Relaxed point defects in Bi12SnO20 (I23)

Each is one defect in a periodic cell, named by the atoms that it adds and removes. Nearby atoms may have rearranged, and its site needn't be the most stable one. Unless it was free, the lattice is the bulk crystal's, which may come from another functional.

One interstitial Ni atom (Bi24NiO40Sn2, charge +1, atomic moments summing to 1 μB), loosely relaxed in r2SCAN:
67
Lattice="0 0 -10.2601 0 10.2601 0 10.2601 0 0" pbc="T T T"
O 6.465 2.618 -10.168
Bi 1.816 3.274 -10.08
Bi 8.428 6.929 -10.092
O 3.765 7.649 -10.12
O 8.973 0.982 -9.317
O 1.089 9.074 -9.065
O 2.579 5.001 -8.865
O 7.732 5.228 -8.873
Bi 6.853 9.954 -8.557
Bi 3.275 0.142 -8.424
Bi 5.227 3.288 -8.418
Bi 4.961 6.895 -8.415
O 1.984 1.973 -8.268
O 8.248 8.234 -8.239
Ni 8.314 2.078 -7.875
O 5.007 1.321 -7.754
O 9.867 3.482 -7.74
O 0.104 6.416 -7.66
O 5.174 8.842 -7.647
O 7.034 3.231 -6.971
O 3.184 7.047 -7.036
Bi 10.089 8.39 -6.984
Bi 8.471 5.034 -6.918
Bi 1.942 5.286 -6.895
O 7.721 0.421 -6.763
Bi 0.37 1.691 -6.76
O 2.592 10.183 -6.453
O 3.989 4.042 -6.232
O 6.327 6.26 -6.214
O 1.453 2.65 -5.157
O 8.904 7.671 -5.216
Bi 3.323 8.444 -5.249
Bi 6.984 1.807 -5.144
Sn 5.182 5.117 -5.086
O 1.386 7.702 -5.006
Bi 6.927 8.297 -4.959
Bi 3.407 1.87 -4.873
O 8.96 2.492 -4.938
O 6.286 3.931 -3.966
O 4.036 6.257 -3.953
O 7.682 10.113 -3.811
O 2.628 0.117 -3.746
Bi 1.869 4.974 -3.293
Bi 8.463 5.249 -3.287
Bi 0.145 8.443 -3.292
Bi 10.142 1.819 -3.192
O 7.039 7.024 -3.209
O 3.194 3.17 -3.11
O 10.168 6.486 -2.586
O 5.256 1.358 -2.542
O 0.126 3.79 -2.528
O 5.012 8.87 -2.539
O 8.29 1.958 -1.988
O 1.899 8.37 -1.87
Bi 7.016 0.136 -1.835
Bi 5.018 3.309 -1.796
Bi 5.252 6.917 -1.83
Bi 3.325 10.106 -1.784
O 7.719 5.064 -1.335
O 2.572 5.255 -1.342
O 9.131 9.104 -1.209
O 1.18 1.153 -1.062
O 3.781 2.583 -0.071
Bi 8.448 3.296 -0.147
Bi 1.804 6.952 -0.137
O 6.471 7.647 -0.063
Sn 0.035 10.18 -0.042

One interstitial Ni atom (Bi24NiO40Sn2, charge +3, atomic moments summing to 1 μB), loosely relaxed in r2SCAN:
67
Lattice="0 0 -10.2601 0 10.2601 0 10.2601 0 0" pbc="T T T"
Sn 10.144 0.072 -10.226
Bi 1.882 3.381 -10.1
Bi 8.409 6.938 -10.144
O 3.728 7.719 -10.025
O 8.845 1.164 -9.121
O 7.797 5.155 -8.959
O 1.054 9.327 -9.023
O 2.608 5.053 -8.857
Bi 6.89 9.902 -8.642
Bi 5.265 3.203 -8.51
Bi 3.457 10.237 -8.493
Bi 4.968 6.847 -8.392
O 2.298 2.03 -8.316
O 8.265 8.175 -8.227
O 5.158 1.207 -7.903
O 9.848 3.251 -7.746
O 5.212 8.816 -7.658
O 0.128 6.313 -7.613
Ni 8.688 1.859 -7.331
O 7.108 3.066 -7.197
Bi 8.512 4.889 -6.999
Bi 10.07 8.286 -6.956
Bi 2.022 5.219 -6.853
O 3.214 7.023 -6.94
O 7.747 0.343 -6.786
Bi 0.939 1.416 -6.839
O 2.679 10.199 -6.513
O 4.037 4.04 -6.239
O 6.357 6.27 -6.243
O 8.871 2.315 -5.399
Bi 6.844 1.77 -5.196
O 1.552 2.588 -5.228
O 8.905 7.693 -5.152
Bi 3.321 8.407 -5.166
Sn 5.187 5.166 -5.103
Bi 6.91 8.298 -5.024
O 1.367 7.737 -4.895
Bi 3.519 1.94 -4.692
O 6.3 3.912 -4.052
O 4.032 6.328 -3.989
O 7.549 10.19 -3.874
O 2.532 0.212 -3.715
Bi 1.799 5.098 -3.268
Bi 8.418 5.349 -3.35
Bi 10.107 1.836 -3.241
O 6.949 7.09 -3.221
Bi 0.108 8.495 -3.249
O 3.152 3.314 -3.083
O 0.044 3.843 -2.697
O 5.165 1.468 -2.628
O 10.092 6.55 -2.528
O 4.901 8.968 -2.494
O 8.233 2.026 -2.115
Bi 6.91 0.235 -1.893
Bi 5.059 3.42 -1.826
Bi 5.189 7.006 -1.813
O 1.87 8.397 -1.84
Bi 3.213 10.17 -1.757
O 7.682 5.096 -1.4
O 2.45 5.327 -1.284
O 0.895 1.255 -1.186
O 8.961 9.215 -1.059
O 3.813 2.659 -0.171
Bi 8.444 3.367 -0.238
Bi 1.77 7.036 -0.064
O 6.48 2.646 -0.023
O 6.429 7.625 -0.029

One interstitial Ni atom (Bi48NiO80Sn4, charge -1, atomic moments summing to 0.9 μB), loosely relaxed in r2SCAN:
133
Lattice="-10.2601 -10.2601 0 -10.2601 0 -10.2601 0 -10.2601 -10.2601" pbc="T T T"
Sn -20.505 -20.514 -20.504
O -18.581 -18.597 -18.606
O -12.195 -12.19 -18.562
Bi -10.386 -12.099 -17.151
Bi -10.099 -8.432 -17.218
O -7.648 -10.354 -16.76
O -12.863 -10.092 -16.708
O -16.525 -16.554 -16.56
O -14.255 -14.311 -16.504
O -11.676 -12.988 -15.551
O -8.842 -7.657 -15.554
Sn -15.418 -15.438 -15.376
O -8.896 -12.818 -15.322
Bi -13.668 -12.321 -15.275
O -11.598 -7.422 -15.275
Ni -11.427 -10.211 -15.153
Bi -6.906 -8.406 -15.227
O -14.306 -16.612 -14.255
O -16.508 -14.236 -14.264
O -12.946 -10.527 -14.047
O -7.684 -10.129 -14.017
Bi -10.244 -8.431 -13.658
Bi -12.066 -15.304 -13.57
Bi -10.11 -12.067 -13.568
O -13.497 -13.546 -13.473
O -7.077 -7.044 -13.453
Bi -8.472 -5.23 -13.536
O -10.138 -16.789 -12.855
O -10.375 -14.132 -12.842
O -15.525 -11.647 -12.803
O -5.218 -11.606 -12.799
O -15.261 -8.899 -12.806
O -5.001 -8.889 -12.808
O -10.242 -6.295 -12.765
O -10.352 -3.684 -12.844
O -12.149 -8.373 -12.256
O -12.19 -18.577 -12.189
O -18.578 -12.173 -12.186
O -8.283 -12.186 -12.178
Bi -15.284 -13.595 -12.092
Bi -17.208 -10.404 -12.074
Bi -6.967 -10.402 -12.058
Bi -13.5 -10.106 -12.064
Bi -3.282 -10.106 -12.062
Bi -5.271 -6.931 -12.132
O -12.805 -15.528 -11.614
O -7.718 -15.284 -11.62
O -12.828 -5.248 -11.646
O -7.695 -4.979 -11.611
O -11.408 -11.376 -11.42
O -9.053 -9.166 -11.366
Bi -12.038 -6.987 -10.514
Bi -12.069 -17.234 -10.39
Bi -8.45 -13.538 -10.411
O -14.027 -12.86 -10.391
O -3.777 -12.862 -10.355
O -16.742 -7.665 -10.382
O -6.478 -7.658 -10.369
Bi -8.45 -3.257 -10.4
Sn -10.248 -10.272 -10.266
O -14.002 -7.674 -10.191
Bi -8.439 -17.226 -10.118
Bi -12.073 -13.563 -10.134
O -16.746 -12.843 -10.145
O -6.497 -12.844 -10.125
O -3.762 -7.674 -10.138
Bi -8.443 -6.984 -10.111
Bi -12.075 -3.28 -10.077
O -9.139 -11.429 -9.113
O -11.379 -9.13 -9.127
O -1.134 -9.138 -9.093
O -9.079 -1.118 -9.123
O -7.71 -15.499 -8.898
O -12.788 -15.27 -8.91
O -7.711 -5.256 -8.897
O -12.785 -5.021 -8.893
Bi -13.531 -10.412 -8.46
Bi -17.224 -10.104 -8.464
Bi -5.29 -13.578 -8.438
Bi -3.26 -10.4 -8.42
Bi -6.956 -10.113 -8.449
Bi -15.178 -6.939 -8.431
Bi -5.008 -6.931 -8.444
Bi -5.26 -3.319 -8.407
O -12.192 -12.212 -8.339
O -8.311 -8.327 -8.328
O -10.364 -16.709 -7.688
O -10.14 -14.018 -7.655
O -15.264 -11.62 -7.726
O -5.017 -11.628 -7.714
O -15.469 -8.898 -7.744
O -5.261 -8.878 -7.726
O -10.334 -6.513 -7.668
O -10.157 -3.82 -7.667
O -7.07 -13.451 -7.069
O -13.42 -7.095 -7.082
O -3.211 -7.011 -7.074
O -7.054 -3.196 -7.073
Bi -10.415 -12.055 -6.984
Bi -10.093 -8.472 -6.977
Bi -8.41 -15.249 -6.94
Bi -12.052 -5.29 -6.947
Bi -1.805 -5.241 -6.941
Bi -8.413 -5.001 -6.943
O -7.67 -10.369 -6.498
O -12.819 -10.16 -6.509
O -6.261 -6.263 -6.277
O -4.01 -3.944 -6.281
Bi -6.942 -12.1 -5.291
Bi -13.566 -8.436 -5.298
Bi -3.292 -8.22 -5.253
Bi -6.936 -1.838 -5.299
O -11.611 -12.778 -5.231
O -8.889 -7.739 -5.243
Sn -5.142 -5.094 -5.153
O -8.898 -12.779 -5.014
Bi -6.927 -8.41 -4.968
O -11.611 -7.737 -5.022
Bi -3.311 -1.839 -4.953
O -4.008 -6.246 -4.026
O -6.267 -3.964 -4.001
O -12.825 -10.36 -3.758
O -7.662 -10.142 -3.766
Bi -10.097 -12.006 -3.29
Bi -10.411 -8.482 -3.278
Bi -8.441 -5.275 -3.308
Bi -1.752 -4.987 -3.313
O -7.072 -7.076 -3.186
O -3.175 -3.152 -3.171
Bi -4.946 -3.314 -1.872
Bi -5.277 -6.943 -1.845
O -9.131 -9.108 -1.143
O -1.123 -1.122 -1.133

One interstitial Co atom (Bi24CoO40Sn2, charge +3, atomic moments summing to 3.8 μB), loosely relaxed in r2SCAN:
67
Lattice="0 0 -10.2601 0 10.2601 0 10.2601 0 0" pbc="T T T"
O 6.479 2.666 -10.254
Bi 1.838 3.289 -10.08
Bi 8.411 6.937 -10.121
O 3.722 7.68 -10.037
O 8.833 1.105 -9.394
O 0.994 9.213 -8.958
O 2.604 5.026 -8.852
O 7.767 5.186 -8.936
Bi 6.814 9.807 -8.618
Bi 5.198 3.203 -8.52
Bi 3.331 0.032 -8.43
Bi 4.918 6.822 -8.404
O 2.159 2.005 -8.243
O 8.252 8.167 -8.194
O 5.102 1.21 -7.898
Co 8.448 1.964 -7.784
O 9.815 3.221 -7.696
O 0.102 6.328 -7.621
O 5.173 8.783 -7.628
O 7.1 3.107 -7.15
Bi 8.473 5 -6.978
O 7.828 0.456 -6.853
Bi 2.008 5.214 -6.854
O 3.208 7.004 -6.941
Bi 10.088 8.3 -6.942
Bi 0.738 1.482 -6.724
O 2.612 10.209 -6.445
O 4.007 4.043 -6.241
O 6.413 6.208 -6.213
Bi 3.32 8.423 -5.164
Bi 6.982 1.81 -5.102
O 1.534 2.593 -5.146
Sn 5.18 5.134 -5.101
O 8.897 7.635 -5.148
O 8.945 2.495 -4.987
Bi 6.917 8.28 -4.978
O 1.387 7.701 -4.9
Bi 3.516 1.881 -4.717
O 6.274 3.887 -4.029
O 4.073 6.309 -3.958
O 7.608 10.148 -3.847
O 2.591 0.153 -3.701
Bi 8.455 5.348 -3.365
Bi 10.123 1.862 -3.252
Bi 1.814 5.044 -3.26
O 6.997 7.082 -3.194
Bi 0.114 8.485 -3.247
O 3.158 3.242 -3.073
O 5.209 1.433 -2.624
O 0.069 3.838 -2.568
O 10.133 6.524 -2.542
O 4.946 8.921 -2.502
O 8.217 2.021 -2.113
Bi 6.939 0.2 -1.868
Bi 5.03 3.382 -1.826
Bi 5.223 6.967 -1.819
O 1.823 8.437 -1.769
Bi 3.252 10.143 -1.728
O 7.668 5.12 -1.421
O 2.511 5.301 -1.302
O 9.035 9.146 -1.153
O 1.108 1.21 -1.019
Bi 8.438 3.376 -0.348
O 3.796 2.61 -0.122
Bi 1.774 6.957 -0.066
O 6.44 7.662 -0.004
Sn 10.227 10.22 -0.027

One interstitial Co atom (Bi24CoO40Sn2, charge +1, atomic moments summing to 1.9 μB), relaxed in r2SCAN:
67
Lattice="0 0 -10.2601 0 10.2601 0 10.2601 0 0" pbc="T T T"
O 6.498 2.6 -10.163
O 3.794 7.667 -10.156
Bi 1.837 3.301 -10.109
Bi 8.466 6.985 -10.146
O 9.127 1.137 -9.094
O 1.16 9.138 -9.143
O 2.577 5.02 -8.904
O 7.744 5.263 -8.91
Bi 3.334 0.18 -8.454
Bi 6.986 10.096 -8.479
Bi 5.276 3.346 -8.432
Bi 4.979 6.949 -8.43
O 8.407 8.373 -8.375
O 2.013 1.989 -8.31
O 5.037 1.399 -7.701
O 0.116 6.433 -7.68
O 5.245 8.901 -7.738
O 10.163 3.757 -7.646
O 7.072 3.262 -7.054
O 3.174 7.083 -7.092
Bi 10.246 8.455 -7.078
Bi 0.227 1.791 -6.998
Bi 8.47 5.024 -6.979
Bi 1.875 5.253 -6.944
O 7.506 0.154 -6.493
O 2.576 10.153 -6.516
O 4.051 3.993 -6.268
O 6.331 6.296 -6.24
Bi 6.765 1.935 -5.334
Bi 3.29 8.417 -5.303
O 1.35 2.582 -5.238
O 8.866 8.199 -5.242
Sn 5.182 5.131 -5.128
Co 9 10.257 -5.129
Bi 3.293 1.847 -4.959
O 8.872 2.053 -5.022
O 1.349 7.678 -5.028
Bi 6.759 8.321 -4.939
O 6.334 3.963 -4.024
O 4.046 6.269 -3.99
O 7.496 10.107 -3.776
O 2.579 0.107 -3.749
Bi 1.876 5.006 -3.316
Bi 8.464 5.236 -3.296
Bi 0.225 8.47 -3.265
Bi 10.245 1.805 -3.182
O 3.173 3.179 -3.171
O 7.061 6.992 -3.222
O 0.113 3.829 -2.586
O 10.151 6.506 -2.618
O 5.038 8.861 -2.561
O 5.237 1.357 -2.523
O 2.011 8.268 -1.955
O 8.402 1.886 -1.895
Bi 6.982 0.16 -1.789
Bi 4.982 3.309 -1.828
Bi 5.277 6.912 -1.832
Bi 3.336 10.079 -1.812
O 7.742 4.998 -1.363
O 2.573 5.242 -1.355
O 9.134 9.13 -1.168
O 1.158 1.132 -1.115
Bi 1.84 6.959 -0.15
O 3.792 2.596 -0.103
Bi 8.463 3.277 -0.126
O 6.504 7.666 -0.113
Sn 10.241 0.004 0.001

One interstitial Co atom (Bi24CoO40Sn2, charge -1), relaxed in r2SCAN:
67
Lattice="0 0 -10.2601 0 10.2601 0 10.2601 0 0" pbc="T T T"
O 3.966 7.569 -10.232
Bi 1.776 3.064 -10.081
Bi 8.516 7.077 -10.095
O 6.685 2.537 -9.708
O 9.38 0.758 -9.127
O 7.708 5.197 -9.033
O 1.517 9.017 -8.99
O 2.653 4.887 -8.898
Bi 6.593 0.451 -8.619
Co 8.767 9.272 -8.562
Bi 5.447 7.219 -8.459
Bi 3.209 0.179 -8.363
Bi 5.097 3.582 -8.44
O 1.821 1.98 -8.214
O 7.793 7.739 -8.068
O 0.193 6.402 -7.868
O 9.695 3.563 -7.85
O 5.173 9.161 -7.722
O 4.992 1.617 -7.648
Bi 8.479 5.222 -7.069
Bi 10.126 1.706 -7.028
O 3.27 6.974 -7.034
Bi 0.269 8.379 -7.044
O 7.711 0.807 -6.869
Bi 2.019 5.234 -6.942
O 6.63 3.766 -6.625
O 3.902 4.014 -6.382
O 2.606 10.129 -6.386
O 6.26 6.467 -6.192
Sn 5.318 4.953 -5.326
Bi 6.847 1.927 -5.19
O 9.124 7.681 -5.246
Bi 3.581 8.131 -5.152
O 1.219 2.427 -5.144
Bi 7.152 8.334 -5.125
Bi 3.154 1.656 -4.951
O 8.814 2.636 -4.954
O 1.738 7.393 -4.541
O 4.115 6.079 -4.175
O 7.714 0.013 -3.933
O 6.166 3.929 -3.857
O 2.503 0.067 -3.628
Bi 1.892 5.037 -3.378
Bi 0.235 8.479 -3.355
Bi 10.054 1.885 -3.327
Bi 8.508 5.306 -3.318
O 7.112 7.152 -3.293
O 3.132 3.15 -3.127
O 4.666 8.623 -2.761
O 5.168 1.277 -2.552
O 0.061 3.833 -2.575
O 10.15 6.54 -2.564
Bi 4.92 3.269 -1.957
Bi 7.166 0.126 -1.915
O 8.177 2.022 -1.937
Bi 5.313 6.832 -1.896
Bi 3.39 10.096 -1.743
O 2.744 5.441 -1.525
O 1.565 8.616 -1.473
O 9.157 9.37 -1.537
O 7.699 5.01 -1.407
O 1.329 1.105 -0.91
O 6.56 7.783 -0.288
Bi 8.488 3.41 -0.132
Sn 0.268 9.858 -0.137
O 3.806 2.559 0.001
Bi 2.019 6.83 -0.005

One interstitial Co atom (Bi24CoO40Sn2, charge -3), loosely relaxed in r2SCAN:
67
Lattice="0 0 -10.2601 0 10.2601 0 10.2601 0 0" pbc="T T T"
Sn 0.054 9.957 -10.238
O 6.589 2.511 -10.098
Bi 1.821 3.143 -10.074
O 3.747 7.599 -10.112
Bi 8.42 7.236 -9.882
Bi 6.239 10.206 -9.281
O 9.358 1.14 -9.003
O 7.792 5.202 -9.007
O 1.528 9.099 -8.978
O 2.654 5.016 -8.888
Bi 5.372 3.373 -8.457
Bi 4.964 6.954 -8.373
Co 8.609 9.643 -8.355
Bi 3.254 0.176 -8.299
O 2.019 2.083 -8.178
O 7.894 7.887 -7.867
O 0.266 6.525 -7.85
O 5.169 8.951 -7.751
O 5.266 1.409 -7.709
O 10.186 3.794 -7.677
O 7.121 3.347 -7.08
Bi 0.099 1.798 -7.013
Bi 8.494 5.113 -7.032
Bi 1.906 5.213 -6.959
Bi 0.301 8.516 -6.993
O 3.329 6.965 -6.872
O 7.924 0.087 -6.642
O 4.005 3.931 -6.349
O 6.312 6.155 -6.325
O 2.67 10.148 -6.286
Bi 7.194 8.465 -5.598
Bi 6.965 1.73 -5.542
O 9.116 7.683 -5.27
Sn 5.191 5.004 -5.2
O 1.344 2.504 -5.106
O 8.903 2.533 -5.1
Bi 3.544 8.312 -4.949
Bi 3.281 1.74 -4.827
O 1.813 7.409 -4.272
O 7.615 10.182 -4.07
O 6.228 3.838 -4.019
O 4.144 6.136 -3.981
O 2.526 0.099 -3.58
Bi 10.057 1.897 -3.366
Bi 1.825 5.073 -3.343
Bi 8.379 5.457 -3.339
Bi 0.171 8.542 -3.322
O 7.001 7.144 -3.231
O 3.177 3.241 -3.127
O 5.098 1.274 -2.618
O 0.04 3.821 -2.564
O 4.559 8.64 -2.647
O 10.047 6.609 -2.518
Bi 7.101 0.099 -2.086
O 8.134 2.031 -2.101
Bi 5.017 3.245 -1.944
Bi 5.322 6.848 -1.874
O 9.151 9.557 -1.631
Bi 3.273 10.118 -1.594
O 1.485 8.672 -1.451
O 7.628 4.984 -1.435
O 2.57 5.435 -1.444
O 1.232 1.126 -0.81
Bi 8.474 3.34 -0.286
O 6.455 7.87 -0.159
O 3.813 2.58 -0.109
Bi 1.782 6.913 -0.01

One interstitial Co atom (Bi24CoO40Sn2, charge -2, atomic moments summing to 0.8 μB), loosely relaxed in r2SCAN:
67
Lattice="0 0 -10.2601 0 10.2601 0 10.2601 0 0" pbc="T T T"
O 6.561 2.539 -10.165
Bi 1.765 6.891 -10.231
Bi 1.824 3.116 -10.028
O 3.705 7.645 -10.039
Bi 8.426 7.186 -9.908
Bi 6.247 10.12 -9.267
O 9.365 1.197 -8.998
O 7.875 5.222 -8.996
O 2.694 5.018 -8.858
O 1.426 9.096 -8.904
Bi 5.331 3.302 -8.481
Bi 4.932 6.868 -8.396
Co 8.611 9.765 -8.408
Bi 3.213 0.077 -8.283
O 2.08 2.016 -8.16
O 0.349 6.488 -7.766
O 8.152 7.935 -7.832
O 5.262 1.341 -7.723
O 10.257 3.769 -7.678
O 5.247 8.857 -7.745
O 7.157 3.304 -7.164
Bi 0.133 1.785 -6.987
Bi 8.525 5.022 -7.009
Bi 0.199 8.434 -6.954
Bi 1.97 5.16 -6.904
O 3.362 6.948 -6.856
O 7.972 0.106 -6.67
O 4.056 3.931 -6.333
O 6.361 6.167 -6.325
O 2.628 10.072 -6.282
Bi 6.972 1.746 -5.58
Bi 7.176 8.465 -5.62
Sn 5.209 5.047 -5.192
O 9.075 7.651 -5.182
O 1.351 2.538 -5.103
O 8.909 2.558 -5.14
Bi 3.554 8.305 -4.995
Bi 3.276 1.745 -4.785
O 1.7 7.48 -4.588
O 7.574 10.207 -4.109
O 6.247 3.883 -4.01
O 4.125 6.158 -3.972
O 2.465 0.128 -3.553
Bi 10.031 1.905 -3.378
Bi 1.796 5.026 -3.302
Bi 8.362 5.512 -3.34
Bi 0.167 8.559 -3.322
O 6.956 7.169 -3.233
O 3.152 3.245 -3.112
O 5.068 1.3 -2.648
O 4.5 8.642 -2.625
O 0.053 3.817 -2.539
O 10.047 6.64 -2.492
O 8.093 2.091 -2.162
Bi 7.083 0.15 -2.122
Bi 5.022 3.259 -1.932
Bi 5.278 6.853 -1.895
O 9.158 9.681 -1.72
Bi 3.24 10.141 -1.593
O 7.651 5.067 -1.404
O 2.572 5.449 -1.421
O 1.469 8.678 -1.414
O 1.239 1.135 -0.796
Bi 8.46 3.363 -0.31
O 3.817 2.57 -0.11
O 6.449 7.82 -0.083
Sn 0.031 9.97 -0.02

One interstitial Co atom (Bi24CoO40Sn2, atomic moments summing to 1 μB), relaxed in r2SCAN:
67
Lattice="0 0 -10.2601 0 10.2601 0 10.2601 0 0" pbc="T T T"
O 6.534 2.562 -10.159
Bi 1.845 3.286 -10.182
Bi 8.483 6.959 -10.093
O 3.799 7.695 -10.081
O 9.215 1.152 -9.193
O 1.226 9.143 -9.068
O 2.572 4.995 -8.91
O 7.739 5.252 -8.919
Bi 3.326 0.128 -8.453
Bi 5.281 3.324 -8.487
Bi 7.039 10.092 -8.518
O 1.966 1.906 -8.403
Bi 5.035 6.956 -8.38
O 8.304 8.289 -8.268
O 5.069 1.377 -7.754
O 10.177 3.779 -7.75
O 0.152 6.489 -7.724
O 5.347 8.908 -7.654
Bi 0.157 1.801 -7.1
O 7.025 3.339 -7.101
Bi 8.492 5.017 -6.962
Bi 1.862 5.258 -6.961
O 3.242 7.047 -7.048
O 7.967 0.606 -6.772
Bi 10.08 8.375 -6.844
O 2.619 10.163 -6.497
O 3.973 3.992 -6.288
O 6.241 6.237 -6.249
Bi 6.842 2.134 -5.309
O 1.336 2.539 -5.254
O 8.829 7.396 -5.281
Bi 3.292 8.432 -5.256
Sn 5.055 5.135 -5.115
Co 8.265 10.257 -5.11
Bi 3.3 1.846 -5.005
O 8.829 2.9 -4.973
O 1.331 7.726 -5.015
Bi 6.824 8.119 -4.966
O 6.245 4.01 -4.014
O 3.956 6.284 -3.963
O 2.618 0.104 -3.775
O 7.922 9.618 -3.469
Bi 10.067 1.884 -3.431
Bi 1.853 5.006 -3.292
Bi 8.478 5.231 -3.323
O 3.247 3.228 -3.217
O 6.963 6.874 -3.21
Bi 0.133 8.458 -3.175
O 5.333 1.35 -2.606
O 0.144 3.77 -2.543
O 10.15 6.485 -2.519
O 5.058 8.884 -2.503
O 8.299 1.949 -1.997
Bi 5.046 3.303 -1.877
O 1.944 8.368 -1.854
Bi 5.257 6.934 -1.778
Bi 3.311 10.143 -1.813
Bi 7.012 0.156 -1.732
O 7.732 4.996 -1.363
O 2.558 5.275 -1.343
O 1.222 1.129 -1.202
O 9.206 9.111 -1.068
O 3.803 2.579 -0.172
Bi 8.487 3.29 -0.192
Bi 1.837 6.996 -0.071
O 6.536 7.696 -0.125
Sn 0.134 0.002 -0.008

One interstitial Co atom (Bi24CoO40Sn2, charge +2, atomic moments summing to 2.9 μB), loosely relaxed in r2SCAN:
67
Lattice="0 0 -10.2601 0 10.2601 0 10.2601 0 0" pbc="T T T"
O 6.486 2.66 -10.206
Bi 1.839 3.296 -10.073
Bi 8.424 6.93 -10.147
O 3.741 7.687 -10.085
O 8.873 1.038 -9.385
O 1.026 9.161 -9.023
O 2.599 5.036 -8.861
O 7.783 5.213 -8.929
Bi 6.863 9.892 -8.607
Bi 5.206 3.274 -8.471
Bi 3.329 0.107 -8.412
Bi 4.943 6.883 -8.414
O 2.12 2.026 -8.242
O 8.257 8.193 -8.245
O 5.079 1.287 -7.83
Co 8.388 2.108 -7.84
O 9.869 3.36 -7.698
O 0.12 6.398 -7.661
O 5.193 8.83 -7.637
O 7.052 3.219 -7.065
Bi 8.491 5.063 -6.964
O 3.2 7.05 -6.998
Bi 10.089 8.373 -6.989
O 7.81 0.466 -6.858
Bi 1.983 5.272 -6.877
Bi 0.602 1.617 -6.739
O 2.607 10.221 -6.442
O 3.993 4.057 -6.248
O 6.366 6.241 -6.229
Bi 6.997 1.784 -5.176
O 8.89 7.64 -5.216
Bi 3.315 8.447 -5.21
O 1.509 2.625 -5.124
Sn 5.181 5.129 -5.102
O 8.971 2.457 -5.004
O 1.385 7.707 -4.963
Bi 6.912 8.273 -4.997
Bi 3.485 1.882 -4.765
O 6.277 3.913 -4.006
O 4.045 6.294 -3.978
O 7.634 10.124 -3.856
O 2.6 0.153 -3.711
Bi 8.446 5.296 -3.361
Bi 1.833 5.022 -3.276
Bi 0.114 8.468 -3.283
Bi 10.134 1.842 -3.242
O 6.996 7.041 -3.228
O 3.179 3.228 -3.08
O 5.211 1.4 -2.591
O 0.082 3.817 -2.563
O 10.131 6.508 -2.584
O 4.964 8.905 -2.522
O 8.233 2.004 -2.093
Bi 6.961 0.166 -1.884
Bi 5.038 3.353 -1.815
Bi 5.222 6.949 -1.833
O 1.837 8.422 -1.818
Bi 3.272 10.133 -1.739
O 7.693 5.086 -1.408
O 2.527 5.302 -1.323
O 9.08 9.138 -1.219
O 1.138 1.202 -1.036
Bi 8.452 3.331 -0.315
O 3.799 2.615 -0.1
Bi 1.782 6.973 -0.088
O 6.458 7.65 -0.063
Sn 10.244 10.211 -0.053

One interstitial Co atom (Bi24CoO40Sn2, charge +4, atomic moments summing to 2.9 μB), loosely relaxed in r2SCAN:
67
Lattice="0 0 -10.2601 0 10.2601 0 10.2601 0 0" pbc="T T T"
Sn 10.16 0.08 -10.221
Bi 1.867 3.36 -10.105
Bi 8.406 6.957 -10.144
O 3.72 7.72 -10.026
O 8.833 1.194 -9.151
O 7.728 5.188 -8.955
O 1.05 9.342 -8.992
O 2.603 5.034 -8.859
Bi 6.89 9.871 -8.663
Bi 5.247 3.207 -8.513
Bi 3.466 10.252 -8.53
Bi 4.945 6.843 -8.426
O 2.217 1.986 -8.313
O 8.263 8.174 -8.195
O 5.169 1.207 -7.914
O 9.723 3.246 -7.767
O 5.209 8.811 -7.674
O 0.101 6.29 -7.603
Co 8.664 1.949 -7.379
O 7.074 3.113 -7.138
Bi 8.38 5.025 -6.979
Bi 2.02 5.188 -6.856
O 3.226 6.986 -6.927
Bi 10.091 8.254 -6.939
O 7.812 0.453 -6.842
Bi 0.965 1.25 -6.793
O 2.706 10.173 -6.531
O 4.038 4.028 -6.251
O 6.429 6.217 -6.229
O 8.877 2.361 -5.39
O 1.552 2.53 -5.255
Bi 3.338 8.377 -5.164
Bi 6.852 1.841 -5.132
Sn 5.192 5.142 -5.116
O 8.909 7.683 -5.142
Bi 6.924 8.32 -4.972
O 1.374 7.724 -4.894
Bi 3.525 1.923 -4.699
O 6.306 3.89 -4.058
O 4.082 6.33 -3.994
O 7.578 10.189 -3.867
O 2.538 0.193 -3.732
Bi 1.807 5.093 -3.263
Bi 8.45 5.369 -3.342
Bi 10.119 1.849 -3.245
O 6.989 7.119 -3.186
Bi 0.133 8.499 -3.242
O 3.14 3.295 -3.092
O 0.053 3.855 -2.689
O 5.175 1.465 -2.635
O 10.113 6.553 -2.51
O 4.926 8.967 -2.51
O 8.225 2.048 -2.136
Bi 6.918 0.235 -1.887
Bi 5.03 3.41 -1.816
Bi 5.213 7.007 -1.818
O 1.892 8.38 -1.846
Bi 3.229 10.159 -1.777
O 7.678 5.118 -1.403
O 2.467 5.308 -1.281
O 0.899 1.263 -1.187
O 8.964 9.215 -1.032
Bi 8.425 3.379 -0.278
O 3.794 2.621 -0.164
Bi 1.767 7.016 -0.078
O 6.471 2.651 -0.027
O 6.432 7.673 -0.025
